Relaxed structures: R-3m CdCl2(0001) on R-3m NiCl2(0001)

3 cells of CdCl2(0001) on 4 of NiCl2(0001), with [1-100] along [2-1-10]; the film is strained by +3.6% and +3.6% in the plane and −3.5% along its normal. The learned potential PET-MAD placed the film on the substrate, for up to three pairs of terminations. DFT then relaxed up to 6 Å on each side of the interface, with the rest of the substrate held and the rest of the film rigid, and the same atoms of each slab alone.

The interface (12 Cd, 56 Cl and 16 Ni atoms), relaxed in r2SCAN+rVV10:
84
Lattice="6.8919 0 0 -3.4459 5.9685 0 0 0 56" pbc="T T F"
Cl 0 1.99 6.666
Cl 3.446 1.99 6.666
Cl -1.723 4.974 6.666
Cl 1.723 4.974 6.666
Ni 0 0 7.985
Ni 3.446 0 7.985
Ni -1.723 2.984 7.985
Ni 1.723 2.984 7.985
Cl 1.723 0.995 9.304
Cl 5.169 0.995 9.304
Cl 0 3.979 9.304
Cl 3.446 3.979 9.304
Cl 0 0 12.364
Cl 3.446 0 12.364
Cl -1.723 2.984 12.364
Cl 1.723 2.984 12.364
Ni 1.723 0.995 13.683
Ni 5.169 0.995 13.683
Ni 0 3.979 13.683
Ni 3.446 3.979 13.683
Cl 0 1.99 15.002
Cl 3.446 1.99 15.002
Cl -1.723 4.974 15.002
Cl 1.723 4.974 15.002
Cl 1.723 0.995 18.063
Cl 5.169 0.995 18.063
Cl 0 3.979 18.063
Cl 3.446 3.979 18.063
Ni 0 1.99 19.382
Ni 3.446 1.99 19.382
Ni -1.723 4.974 19.382
Ni 1.723 4.974 19.382
Cl 0 0 20.701
Cl 3.446 0 20.701
Cl -1.723 2.984 20.701
Cl 1.723 2.984 20.701
Cl 0 1.988 23.763
Cl 3.447 1.991 23.763
Cl -1.723 4.975 23.762
Cl 1.723 4.972 23.763
Ni 3.446 0.001 25.081
Ni 1.722 2.986 25.084
Ni 5.168 2.983 25.083
Ni -3.443 5.967 25.083
Cl 1.726 1.002 26.402
Cl 5.174 0.987 26.399
Cl -0.008 3.981 26.403
Cl 3.446 3.978 26.412
Cl 4.667 1.892 29.732
Cl 1.239 3.869 29.725
Cl -2.225 5.851 29.725
Cd 2.375 1.881 31.09
Cd -1.07 3.873 31.09
Cd 2.377 5.858 31.087
Cl 0.079 1.879 32.442
Cl 0.081 5.86 32.443
Cl 3.522 3.873 32.452
Cl 2.379 1.879 35.34
Cl -1.067 3.868 35.34
Cl 2.379 5.857 35.34
Cd 0.082 1.879 36.709
Cd 3.528 3.869 36.709
Cd 0.082 5.859 36.709
Cl 4.677 1.88 38.077
Cl 1.231 3.87 38.077
Cl -2.215 5.859 38.077
Cl 0.082 1.879 40.926
Cl 3.528 3.868 40.926
Cl 0.082 5.857 40.926
Cd 4.677 1.879 42.295
Cd 1.231 3.869 42.295
Cd -2.215 5.859 42.295
Cl 2.38 1.88 43.663
Cl -1.066 3.87 43.663
Cl 2.38 5.859 43.663
Cl 4.675 1.881 46.578
Cl 1.229 3.871 46.578
Cl -2.217 5.86 46.578
Cd 2.379 1.883 47.942
Cd -1.067 3.872 47.942
Cd 2.379 5.862 47.942
Cl 0.08 1.882 49.314
Cl 3.526 3.872 49.314
Cl 0.08 5.862 49.314

The strained slab of R-3m CdCl2(0001) alone (12 Cd and 24 Cl atoms), relaxed in r2SCAN+rVV10:
36
Lattice="6.8919 0 0 -3.4459 5.9685 0 0 0 33.6" pbc="T T F"
Cl 4.674 1.877 6.989
Cl 1.228 3.867 6.989
Cl -2.218 5.856 6.989
Cd 2.379 1.878 8.361
Cd -1.067 3.868 8.361
Cd 2.379 5.857 8.361
Cl 0.082 1.879 9.724
Cl 3.528 3.868 9.724
Cl 0.082 5.858 9.724
Cl 2.38 1.878 12.637
Cl -1.066 3.867 12.637
Cl 2.38 5.857 12.637
Cd 0.083 1.879 14.005
Cd 3.529 3.868 14.005
Cd 0.083 5.858 14.005
Cl 4.678 1.88 15.374
Cl 1.232 3.869 15.374
Cl -2.214 5.859 15.374
Cl 0.083 1.878 18.223
Cl 3.529 3.867 18.223
Cl 0.083 5.857 18.223
Cd 4.678 1.879 19.592
Cd 1.232 3.868 19.592
Cd -2.214 5.858 19.592
Cl 2.381 1.88 20.96
Cl -1.065 3.869 20.96
Cl 2.381 5.859 20.96
Cl 4.676 1.88 23.874
Cl 1.23 3.87 23.874
Cl -2.216 5.859 23.874
Cd 2.38 1.882 25.239
Cd -1.066 3.871 25.239
Cd 2.38 5.861 25.239
Cl 0.081 1.882 26.611
Cl 3.527 3.871 26.611
Cl 0.081 5.861 26.611
